Relaxed structures from a DFT study of Gd in place of Hf at the head-to-tail 90° domain wall on (011) in polar orthorhombic (Pca21) HfO2

They can include metastable forms and reference structures, such as a clean host or a free molecule. Learned potentials proposed many of the starting structures, and made any amorphous part.

The defect with the wall at one place (GdHf87O176, charge -1), relaxed in r2SCAN+rVV10:
264
Lattice="7.1141 5.2312 0 0 10.4624 0 3.5564 -0.0795 39.3342" pbc="T T T"
O 1.453 3.369 0.319
O 1.452 8.6 0.319
O 4.872 3.721 0.783
O 1.611 6.052 0.822
O 4.872 8.952 0.784
O 1.611 11.283 0.823
Hf 6.689 7.953 0.861
Hf 6.689 13.184 0.86
Hf 3.173 2.465 0.959
O 5.044 6.358 1.007
Hf 3.173 7.697 0.959
O 5.043 11.589 1.007
O 6.789 9.687 2.137
O 6.789 14.918 2.136
O 2.959 4.06 2.51
O 2.959 9.292 2.51
Hf 4.84 5.038 2.623
O 7.163 7.099 2.619
Hf 4.84 10.27 2.623
O 7.162 12.33 2.619
Hf 1.335 5.397 2.773
O 3.199 6.658 2.774
Hf 1.335 10.628 2.773
O 3.199 11.889 2.775
O 4.961 8.539 3.872
O 4.961 13.77 3.872
O 1.152 3.802 4.342
O 1.152 9.033 4.342
Hf 3.003 2.773 4.41
O 5.436 5.919 4.352
Hf 3.003 8.004 4.41
O 5.436 11.15 4.352
O 1.424 1.205 4.62
O 1.424 6.436 4.62
Hf 6.656 7.673 4.559
Hf 6.656 12.904 4.559
O 3.179 4.518 5.625
O 3.179 9.749 5.625
O 3.669 7.141 6.117
O 6.462 9.243 6.122
O 3.669 12.372 6.117
O 6.462 14.474 6.122
Hf 1.204 5.051 6.197
Hf 1.204 10.282 6.197
Hf 4.867 5.387 6.322
Hf 4.867 10.618 6.322
O 6.734 6.616 6.402
O 6.734 11.847 6.402
O 1.384 3.304 7.409
O 1.384 8.536 7.409
O 4.673 3.818 7.888
O 1.89 5.913 7.892
O 4.673 9.049 7.888
O 1.889 11.144 7.892
Hf 6.519 7.999 7.98
Hf 6.519 13.23 7.98
Hf 3.079 2.444 8.103
Hf 3.079 7.676 8.103
O 4.939 6.44 8.178
O 4.939 11.671 8.178
O 6.707 4.494 9.231
O 6.707 9.725 9.231
O 2.896 4.01 9.664
O 7.207 7.117 9.665
O 2.896 9.242 9.663
O 7.207 12.348 9.665
Hf 4.724 5.063 9.759
Hf 4.724 10.294 9.759
Hf 1.304 5.368 9.884
O 3.128 6.628 9.948
Hf 1.303 10.599 9.884
O 3.127 11.859 9.948
O 4.895 3.334 10.999
O 4.895 8.566 11
O 1.196 3.77 11.444
O 5.314 5.982 11.441
O 1.196 9.002 11.444
O 5.314 11.213 11.441
Hf 2.973 2.715 11.57
Hf 6.628 7.717 11.636
Hf 2.972 7.947 11.571
Hf 6.628 12.948 11.636
O 1.356 1.153 11.739
O 1.356 6.383 11.738
O 3.165 4.379 13.009
O 3.164 9.611 13.008
O 6.495 4.114 13.056
O 6.496 9.345 13.057
O 3.515 1.782 13.289
O 3.515 7.013 13.289
Hf 8.272 10.28 13.349
Hf 8.272 15.511 13.35
O 6.584 6.724 13.435
O 6.584 11.955 13.435
Hf 4.893 5.364 13.457
Hf 4.893 10.594 13.457
O 1.37 3.318 14.588
O 1.37 8.55 14.587
O 5.07 3.695 15.058
O 8.297 6.002 15.125
O 5.067 8.926 15.057
O 8.299 11.235 15.125
Hf 3.249 2.693 15.176
Hf 3.248 7.923 15.177
O 4.892 6.334 15.318
Hf 6.764 7.652 15.284
O 4.893 11.565 15.318
Hf 6.764 12.882 15.284
O 3.142 4.429 16.41
O 3.141 9.659 16.411
O 6.979 4.01 16.797
O 6.975 9.243 16.794
O 2.749 1.835 16.913
Hf 5.093 4.996 16.936
O 2.748 7.067 16.915
Hf 5.091 10.227 16.937
Hf 8.594 5.357 17.094
O 6.732 6.604 17.087
Hf 8.593 10.587 17.092
O 6.733 11.835 17.087
O 4.964 3.254 18.141
O 4.962 8.486 18.143
O 4.474 5.871 18.644
O 8.776 8.997 18.624
O 4.471 11.102 18.646
O 8.78 14.233 18.633
Hf 6.918 7.966 18.73
Hf 6.922 13.2 18.726
Hf 3.266 2.398 18.874
O 8.503 6.404 18.927
Hf 3.268 7.631 18.875
O 8.505 11.636 18.927
O 6.738 4.49 19.901
O 6.736 9.722 19.897
O 3.466 3.957 20.404
O 6.232 7.106 20.415
O 3.472 9.194 20.414
O 6.228 12.339 20.408
Hf 8.718 5.008 20.516
Hf 8.725 10.233 20.504
Hf 5.046 5.346 20.64
Hf 5.047 10.581 20.64
O 3.183 1.338 20.704
O 3.198 6.57 20.703
O 8.518 8.476 21.673
O 8.527 13.709 21.67
O 5.243 3.787 22.176
O 8.013 5.875 22.188
O 5.265 9.024 22.199
O 8.036 11.108 22.16
Hf 3.388 2.731 22.3
Hf 3.393 7.971 22.294
Hf 6.837 7.618 22.424
Hf 6.827 12.858 22.405
O 4.976 6.417 22.484
O 4.952 11.646 22.479
O 3.173 4.522 23.397
O 3.193 9.741 23.438
O 7.029 3.988 23.914
O 2.659 1.87 23.989
O 2.688 7.118 23.984
O 7.047 9.153 23.986
Hf 5.17 5.016 24.06
Hf 5.188 10.241 24.066
Hf 8.606 5.335 24.212
Hf 8.613 10.563 24.176
O 6.768 11.711 24.166
O 6.76 6.569 24.28
O 4.825 3.303 25.154
O 4.973 8.502 25.261
O 4.521 5.894 25.792
O 8.814 8.997 25.782
O 4.54 11.132 25.794
O 8.924 14.333 25.766
Hf 6.956 7.959 25.865
Gd 6.929 13.136 25.884
Hf 3.264 2.381 25.983
Hf 3.287 7.623 25.988
O 8.645 11.549 26.037
O 8.52 6.415 26.084
O 6.77 9.732 27.06
O 6.779 4.565 27.173
O 3.506 3.944 27.576
Hf 8.757 5.005 27.65
O 6.237 7.152 27.595
O 3.501 9.163 27.607
Hf 8.763 10.231 27.646
O 6.198 12.288 27.748
Hf 5.072 5.361 27.781
Hf 5.07 10.571 27.811
O 3.215 1.323 27.862
O 3.201 6.572 27.872
O 8.555 8.481 28.855
O 8.545 13.715 28.877
Hf 3.427 2.715 29.439
O 5.266 3.779 29.403
O 8.068 5.881 29.381
Hf 3.422 7.955 29.438
O 5.282 9.019 29.391
O 8.063 11.084 29.379
Hf 6.866 7.622 29.559
Hf 6.854 12.841 29.586
O 4.995 6.399 29.654
O 4.933 11.616 29.726
O 3.22 4.465 30.663
O 3.217 9.688 30.679
O 7.056 3.962 31.178
Hf 5.206 5.006 31.217
O 9.812 7.11 31.161
O 7.065 9.176 31.164
Hf 5.208 10.228 31.235
O 9.836 12.321 31.155
Hf 8.643 5.345 31.338
Hf 8.647 10.567 31.341
O 6.772 6.569 31.435
O 6.781 11.789 31.448
O 5.012 3.26 32.46
O 5.014 8.485 32.465
O 4.503 5.859 32.934
O 8.834 9.001 32.944
O 4.5 11.094 32.936
O 8.834 14.229 32.944
Hf 6.996 7.942 33.002
Hf 6.993 13.18 33.006
Hf 3.313 2.396 33.121
Hf 3.312 7.623 33.122
O 8.56 6.383 33.216
O 8.565 11.617 33.217
O 6.799 4.434 34.294
O 6.797 9.667 34.285
O 3.49 3.961 34.718
O 6.3 7.067 34.707
O 3.491 9.191 34.718
O 6.299 12.299 34.707
Hf 8.782 5.013 34.785
Hf 8.78 10.246 34.784
Hf 5.086 5.319 34.903
Hf 5.086 10.55 34.905
O 3.252 1.352 34.983
O 3.253 6.582 34.984
O 8.604 8.527 36.064
O 8.607 13.757 36.065
O 5.188 3.722 36.5
O 8.185 5.931 36.484
O 5.191 8.954 36.5
O 8.182 11.162 36.483
Hf 3.414 2.665 36.592
Hf 3.417 7.896 36.593
Hf 6.871 7.666 36.659
Hf 6.871 12.899 36.66
O 5.022 6.33 36.77
O 5.021 11.561 36.771
O 6.997 4.05 38.128
O 6.997 9.28 38.13
O 10.332 9.55 38.078
O 10.333 14.782 38.078
O 9.982 6.963 38.322
O 9.982 12.194 38.322
Hf 5.222 5.005 38.376
Hf 5.223 10.236 38.376
Hf 8.604 5.312 38.473
O 6.896 6.667 38.468
Hf 8.603 10.544 38.473
O 6.896 11.899 38.468

The defect with the wall at one place (GdHf87O176, charge -1), relaxed in r2SCAN+rVV10:
264
Lattice="7.1141 5.2312 0 0 10.4624 0 3.5564 -0.0795 39.3342" pbc="T T T"
O 1.423 3.353 0.271
O 1.423 8.583 0.27
O 4.839 3.726 0.74
O 4.838 8.959 0.742
O 1.607 6.036 0.808
O 1.608 11.268 0.807
Hf 6.658 7.956 0.86
Hf 6.659 13.186 0.86
Hf 3.143 2.453 0.966
O 5.014 6.365 1.001
Hf 3.143 7.683 0.966
O 5.016 11.597 1
O 6.766 9.693 2.095
O 6.765 14.923 2.093
O 2.93 4.041 2.48
O 2.929 9.274 2.48
Hf 4.815 5.026 2.621
O 7.157 7.099 2.598
Hf 4.815 10.26 2.622
O 7.158 12.329 2.6
Hf 1.314 5.387 2.777
O 3.173 6.636 2.77
Hf 1.312 10.62 2.775
O 3.175 11.867 2.769
O 4.945 8.517 3.823
O 4.947 13.745 3.825
O 1.127 3.798 4.314
O 5.435 5.902 4.329
O 1.125 9.034 4.315
O 5.432 11.133 4.334
Hf 2.989 2.763 4.413
Hf 2.985 8.001 4.409
O 1.404 1.206 4.61
O 1.402 6.435 4.613
Hf 6.638 7.66 4.561
Hf 6.641 12.888 4.56
O 3.172 4.521 5.565
O 3.172 9.76 5.576
O 3.682 7.145 6.089
O 6.433 9.219 6.098
O 3.675 12.37 6.106
O 6.432 14.456 6.099
Hf 1.193 5.027 6.192
Hf 1.191 10.271 6.192
Hf 4.849 5.384 6.324
Hf 4.856 10.609 6.332
O 6.717 6.591 6.39
O 6.719 11.82 6.395
O 1.375 3.257 7.338
O 1.387 8.509 7.333
O 1.956 5.866 7.846
O 4.631 3.834 7.881
O 4.644 9.045 7.868
O 1.888 11.118 7.884
Hf 6.507 7.99 7.98
Hf 6.507 13.236 7.96
Hf 3.062 2.422 8.116
Hf 3.065 7.649 8.099
O 4.94 6.446 8.164
O 4.926 11.675 8.187
O 6.699 4.489 9.205
O 6.703 9.736 9.153
O 7.329 12.335 9.528
O 2.784 3.97 9.619
O 2.862 9.196 9.65
O 7.222 7.127 9.672
Hf 4.685 5.039 9.751
Hf 4.71 10.255 9.757
Hf 1.287 5.381 9.879
O 3.158 6.586 9.948
Hf 1.292 10.609 9.904
O 3.119 11.815 9.962
O 4.758 3.323 10.872
O 4.917 8.468 10.914
Hf 2.908 2.778 11.547
O 1.058 3.833 11.474
O 5.442 5.869 11.468
Hf 2.948 7.989 11.546
O 1.192 9.144 11.481
O 5.348 11.03 11.476
Gd 6.594 12.942 11.643
O 1.448 6.402 11.75
Hf 6.609 7.651 11.671
O 1.357 1.226 11.762
O 3.143 4.502 12.776
O 3.166 9.711 12.821
O 3.647 1.906 13.253
O 3.675 7.144 13.259
O 6.4 9.192 13.252
Hf 8.258 10.283 13.328
Hf 8.293 15.521 13.335
O 6.445 4.065 13.364
Hf 4.833 5.383 13.46
O 6.699 6.627 13.534
Hf 4.847 10.607 13.462
O 6.728 11.759 13.643
O 1.354 3.299 14.549
O 1.366 8.518 14.558
O 1.908 5.889 15.044
O 1.856 0.681 15.058
O 4.628 3.815 15.06
Hf 6.49 7.991 15.108
O 4.649 9.043 15.074
Hf 6.49 13.224 15.111
Hf 3.052 2.433 15.233
Hf 3.06 7.662 15.225
O 4.929 6.426 15.328
O 4.89 11.672 15.338
O 6.692 9.748 16.335
O 6.685 4.502 16.369
O 2.855 3.994 16.843
O 7.187 7.136 16.83
O 2.854 9.232 16.838
O 7.194 12.365 16.826
Hf 4.705 5.046 16.893
Hf 4.704 10.283 16.891
Hf 8.38 5.38 17.019
Hf 8.388 10.613 17.002
O 3.126 1.384 17.114
O 3.139 6.618 17.105
O 4.895 3.303 18.137
O 4.899 8.54 18.134
O 5.395 5.91 18.607
O 8.189 9.042 18.609
O 5.401 11.14 18.604
O 8.196 14.27 18.616
Hf 2.915 2.757 18.676
Hf 2.921 7.988 18.673
Hf 6.594 7.669 18.794
Hf 6.597 12.9 18.788
O 8.457 6.425 18.889
O 8.465 11.655 18.88
O 3.109 4.478 19.964
O 3.111 9.709 19.964
O 3.606 1.878 20.381
O 6.419 4.005 20.387
O 3.606 7.111 20.38
O 6.419 9.236 20.389
Hf 8.243 5.055 20.458
Hf 8.243 10.289 20.453
Hf 4.822 5.362 20.576
Hf 4.823 10.594 20.574
O 6.657 11.86 20.65
O 6.654 6.626 20.655
O 8.417 8.57 21.737
O 8.417 13.801 21.74
O 4.72 3.763 22.173
O 8.836 5.975 22.158
O 4.72 8.995 22.173
O 8.835 11.206 22.156
Hf 3.037 2.478 22.332
Hf 3.038 7.709 22.333
Hf 6.494 7.938 22.265
Hf 6.494 13.168 22.264
O 4.886 6.371 22.443
O 4.888 11.602 22.442
O 2.911 4.092 23.802
O 6.689 4.36 23.752
O 2.912 9.323 23.802
O 6.69 9.591 23.753
Hf 4.686 5.046 24.049
O 7.039 7.004 23.996
Hf 4.686 10.277 24.049
O 7.038 12.235 23.996
O 3.013 1.478 24.141
Hf 8.419 5.353 24.146
O 3.011 6.709 24.142
Hf 8.419 10.585 24.145
O 4.899 3.33 25.328
O 4.899 8.562 25.328
O 4.74 6.013 25.832
O 8.593 8.911 25.793
O 4.741 11.244 25.832
O 8.593 14.142 25.793
Hf 6.776 7.913 25.869
Hf 6.776 13.144 25.869
Hf 3.178 2.425 25.968
O 8.422 6.317 26.015
Hf 3.178 7.657 25.968
O 8.422 11.548 26.015
O 6.676 4.414 27.147
O 6.676 9.645 27.147
O 3.392 4.02 27.521
O 3.391 9.251 27.521
Hf 8.624 4.998 27.632
O 6.304 7.058 27.629
Hf 8.624 10.229 27.632
O 6.304 12.289 27.629
O 3.152 1.386 27.784
Hf 5.016 5.356 27.782
O 3.152 6.617 27.784
Hf 5.016 10.587 27.782
O 8.504 8.498 28.884
O 8.504 13.73 28.884
Hf 3.347 2.731 29.421
O 5.198 3.76 29.353
O 8.03 5.878 29.363
Hf 3.347 7.962 29.421
O 5.198 8.991 29.353
O 8.03 11.109 29.363
O 4.927 6.393 29.63
Hf 6.809 7.631 29.569
O 4.927 11.624 29.63
Hf 6.809 12.862 29.57
O 3.172 4.475 30.639
O 3.172 9.706 30.638
O 7.002 3.97 31.134
O 9.797 7.098 31.129
O 7.002 9.201 31.134
O 9.797 12.329 31.129
Hf 5.146 5.008 31.208
Hf 5.146 10.24 31.208
Hf 8.597 5.344 31.334
Hf 8.597 10.575 31.334
O 6.731 6.574 31.414
O 6.731 11.805 31.414
O 4.966 3.262 32.423
O 4.966 8.493 32.423
O 4.462 5.87 32.906
O 8.791 9.005 32.901
O 4.462 11.101 32.905
O 8.791 14.236 32.901
Hf 6.945 7.956 32.993
Hf 6.945 13.187 32.993
Hf 3.271 2.401 33.115
Hf 3.271 7.633 33.115
O 8.525 6.396 33.191
O 8.525 11.627 33.191
O 6.757 4.45 34.246
O 6.757 9.681 34.245
O 3.453 3.967 34.678
O 6.258 7.073 34.679
O 3.453 9.198 34.678
O 6.258 12.304 34.679
Hf 8.74 5.02 34.773
Hf 8.74 10.251 34.773
Hf 5.046 5.324 34.898
Hf 5.046 10.555 34.898
O 3.222 1.353 34.962
O 3.222 6.584 34.962
O 8.568 8.522 36.014
O 8.568 13.753 36.014
O 5.153 3.725 36.459
O 8.152 5.938 36.457
O 5.153 8.956 36.459
O 8.151 11.169 36.457
Hf 3.376 2.671 36.586
Hf 3.377 7.902 36.585
Hf 6.836 7.671 36.651
Hf 6.836 12.903 36.651
O 4.994 6.338 36.753
O 4.993 11.569 36.753
O 10.299 9.565 38.025
O 10.299 14.797 38.024
O 6.968 4.068 38.072
O 6.968 9.299 38.072
O 9.948 6.968 38.305
O 9.949 12.199 38.305
Hf 5.191 5.003 38.365
Hf 5.191 10.234 38.365
Hf 8.571 5.317 38.472
O 6.878 6.678 38.451
Hf 8.571 10.549 38.472
O 6.879 11.909 38.451

The defect with the wall at one place (GdHf87O176, charge -1), relaxed in r2SCAN+rVV10:
264
Lattice="7.1141 5.2312 0 0 10.4624 0 3.5564 -0.0795 39.3342" pbc="T T T"
O 1.453 3.362 0.293
O 1.454 8.594 0.293
O 4.869 3.728 0.762
O 1.626 6.046 0.814
O 4.869 8.959 0.762
O 1.627 11.277 0.814
Hf 6.688 7.96 0.857
Hf 6.688 13.19 0.857
Hf 3.173 2.461 0.961
O 5.043 6.366 1.003
Hf 3.172 7.692 0.961
O 5.044 11.597 1.003
O 6.79 9.694 2.113
O 6.79 14.925 2.113
O 2.957 4.055 2.493
O 2.956 9.286 2.494
Hf 4.84 5.037 2.619
O 7.174 7.104 2.605
Hf 4.84 10.269 2.619
O 7.174 12.335 2.606
Hf 1.337 5.397 2.773
O 3.2 6.651 2.772
Hf 1.336 10.628 2.772
O 3.2 11.882 2.772
O 4.964 8.534 3.847
O 4.964 13.764 3.847
O 1.151 3.807 4.325
O 5.446 5.917 4.338
O 1.15 9.039 4.326
O 5.446 11.148 4.338
Hf 3.005 2.775 4.408
Hf 3.004 8.007 4.407
O 1.424 1.21 4.613
O 1.423 6.442 4.614
Hf 6.659 7.673 4.555
Hf 6.659 12.903 4.556
O 3.183 4.527 5.598
O 3.183 9.758 5.6
O 3.68 7.146 6.102
O 6.459 9.239 6.103
O 3.679 12.377 6.104
O 6.458 14.471 6.104
Hf 1.205 5.049 6.194
Hf 1.204 10.281 6.193
Hf 4.87 5.39 6.318
Hf 4.871 10.62 6.319
O 6.736 6.612 6.393
O 6.735 11.844 6.395
O 1.393 3.294 7.376
O 1.391 8.528 7.376
O 4.663 3.826 7.874
O 1.904 5.91 7.878
O 4.668 9.054 7.871
O 1.901 11.143 7.881
Hf 6.523 8.004 7.972
Hf 6.52 13.239 7.973
Hf 3.083 2.442 8.101
Hf 3.082 7.673 8.098
O 4.941 6.449 8.168
O 4.939 11.68 8.169
O 6.715 4.526 9.166
O 6.717 9.753 9.158
O 2.889 9.238 9.649
O 7.224 12.372 9.649
O 2.88 4.008 9.656
Hf 4.728 5.062 9.747
O 7.22 7.138 9.659
Hf 4.732 10.289 9.745
Hf 1.294 5.385 9.881
O 3.141 6.618 9.942
Hf 1.302 10.611 9.88
O 3.142 11.848 9.949
O 4.907 3.315 10.942
O 4.918 8.547 10.957
O 1.13 3.814 11.427
O 5.375 5.947 11.428
O 1.14 9.037 11.413
O 5.405 11.162 11.416
Hf 2.947 2.753 11.542
Hf 2.951 7.977 11.543
Hf 6.621 7.687 11.648
Hf 6.617 12.934 11.647
O 1.359 1.198 11.732
O 1.359 6.425 11.728
O 3.133 4.437 12.906
O 3.139 9.681 12.854
O 6.462 4.049 13.104
O 3.632 1.859 13.208
O 3.564 7.068 13.228
O 6.478 9.259 13.157
Hf 8.256 10.31 13.342
Hf 8.264 15.523 13.329
Hf 4.862 5.337 13.448
Hf 4.862 10.576 13.43
O 6.621 11.88 13.445
O 6.625 6.633 13.471
O 1.355 3.372 14.579
O 1.339 8.594 14.572
O 1.598 0.851 14.997
O 4.919 8.91 15.014
O 4.999 3.667 15.061
O 1.389 6.089 15.081
Hf 3.164 2.593 15.176
Hf 3.142 7.809 15.201
Hf 6.65 7.812 15.165
Hf 6.703 12.932 15.24
O 4.775 6.306 15.278
O 4.874 11.535 15.27
O 3.101 4.352 16.433
O 3.071 9.562 16.426
O 6.878 9.356 16.685
O 6.936 4.04 16.774
O 6.791 6.585 16.791
Hf 5.035 4.998 16.913
Hf 4.971 10.261 16.942
O 2.893 1.743 16.968
Hf 8.578 5.36 17.009
O 2.785 6.971 16.991
O 6.754 11.905 17.028
Hf 8.559 10.57 17.092
O 4.793 8.58 18.118
O 4.947 3.305 18.198
O 1.718 3.817 18.635
O 4.643 5.952 18.68
Gd 6.836 7.875 18.698
O 4.585 11.161 18.717
Hf 6.884 13.184 18.738
O 8.734 14.186 18.655
Hf 3.256 2.401 18.903
O 8.582 6.298 18.881
Hf 3.224 7.624 18.899
O 8.448 11.612 18.955
O 6.741 4.468 19.974
O 6.743 9.735 20.083
O 3.458 3.955 20.483
Hf 8.707 4.998 20.52
O 3.455 9.199 20.468
Hf 8.697 10.217 20.527
O 6.242 12.362 20.486
O 6.231 7.034 20.622
O 3.162 1.348 20.748
Hf 5.053 5.345 20.691
O 3.188 6.558 20.728
Hf 5.055 10.581 20.676
O 8.531 8.488 21.79
O 8.53 13.714 21.752
Hf 3.393 2.726 22.326
O 5.252 3.78 22.274
O 8.048 5.849 22.268
Hf 3.391 7.947 22.326
O 5.233 8.995 22.29
O 8.049 11.109 22.264
Hf 6.841 12.851 22.444
Hf 6.833 7.607 22.464
O 4.966 11.623 22.537
O 4.909 6.381 22.595
O 3.196 4.458 23.569
O 3.195 9.693 23.557
O 2.701 1.857 24.043
O 7.042 3.944 24.048
O 2.673 7.106 24.047
Hf 5.183 4.995 24.117
O 7.031 9.192 24.063
Hf 5.179 10.231 24.104
Hf 8.621 5.336 24.226
Hf 8.616 10.573 24.221
O 6.753 6.559 24.329
O 6.746 11.799 24.318
O 4.984 3.245 25.335
O 4.982 8.481 25.335
O 4.471 5.86 25.823
O 8.82 9 25.833
O 4.474 11.088 25.822
O 8.819 14.234 25.834
Hf 6.968 7.954 25.887
Hf 6.97 13.179 25.883
Hf 3.286 2.383 26.005
Hf 3.285 7.617 26.004
O 8.537 6.387 26.1
O 8.532 11.614 26.099
O 6.764 4.473 27.101
O 6.766 9.702 27.11
O 3.492 3.951 27.606
O 6.262 7.093 27.598
O 3.49 9.182 27.606
O 6.262 12.324 27.597
Hf 8.752 5.002 27.663
Hf 8.753 10.232 27.663
Hf 5.072 5.339 27.783
Hf 5.072 10.57 27.783
O 3.205 1.337 27.878
O 3.204 6.568 27.877
O 8.552 8.481 28.881
O 8.55 13.713 28.88
Hf 3.424 2.722 29.441
O 5.277 3.773 29.379
O 8.044 5.86 29.373
Hf 3.423 7.953 29.441
O 5.275 9.003 29.38
O 8.046 11.092 29.373
Hf 6.857 7.618 29.562
Hf 6.857 12.848 29.561
O 4.992 6.389 29.652
O 4.992 11.62 29.652
O 3.223 4.473 30.655
O 3.222 9.704 30.655
O 9.834 7.094 31.148
O 9.834 12.325 31.149
O 7.058 3.955 31.157
Hf 5.207 5.006 31.218
O 7.058 9.186 31.157
Hf 5.207 10.236 31.218
Hf 8.643 5.339 31.34
Hf 8.643 10.57 31.34
O 6.778 6.569 31.43
O 6.779 11.8 31.43
O 5.011 3.258 32.44
O 5.011 8.489 32.441
O 4.508 5.864 32.922
O 8.836 9.002 32.924
O 4.507 11.096 32.922
O 8.836 14.233 32.924
Hf 6.993 7.949 32.999
Hf 6.993 13.18 32.998
Hf 3.315 2.395 33.12
Hf 3.315 7.627 33.12
O 8.565 6.389 33.206
O 8.565 11.62 33.206
O 6.799 4.441 34.268
O 6.799 9.673 34.268
O 3.494 3.962 34.699
O 6.298 7.071 34.694
O 3.493 9.194 34.699
O 6.298 12.302 34.694
Hf 8.782 5.016 34.78
Hf 8.782 10.247 34.78
Hf 5.088 5.321 34.901
Hf 5.088 10.552 34.901
O 3.258 1.351 34.973
O 3.259 6.582 34.973
O 8.607 8.524 36.04
O 8.607 13.755 36.04
O 5.19 3.724 36.481
O 8.187 5.935 36.471
O 5.19 8.955 36.481
O 8.187 11.166 36.47
Hf 3.416 2.668 36.589
Hf 3.416 7.899 36.589
Hf 6.873 7.67 36.655
Hf 6.872 12.902 36.654
O 5.027 6.335 36.762
O 5.027 11.566 36.762
O 7 4.061 38.099
O 7 9.292 38.099
O 10.332 9.558 38.053
O 10.333 14.789 38.053
O 9.983 6.966 38.313
O 9.984 12.197 38.313
Hf 5.224 5.005 38.37
Hf 5.224 10.236 38.37
Hf 8.604 5.317 38.472
O 6.905 6.675 38.459
Hf 8.604 10.549 38.472
O 6.905 11.906 38.459
